Relaxed crystal structures

CoH (P63/mmc), relaxed in r2SCAN:
{"group": "P6_3/mmc", "cell": {"a": 2.611, "c": 4.236}, "sites": [["H", "2a", 0, 0, 0], ["Co", "2c", "1/3", "2/3", 0.25]]}

CoRh (P63/mmc), relaxed in r2SCAN:
{"group": "P6_3/mmc", "cell": {"a": 2.633, "c": 8.41}, "sites": [["Rh", "2a", 0, 0, 0], ["Co", "2c", "1/3", "2/3", 0.25]]}

FeGe (Cmcm), relaxed in r2SCAN:
{"group": "Cmcm", "cell": {"a": 3.537, "b": 6.611, "c": 5.129}, "sites": [["Fe", "4a", 0, 0, 0], ["Ge", "4c", 0, 0.3229, 0.25]]}
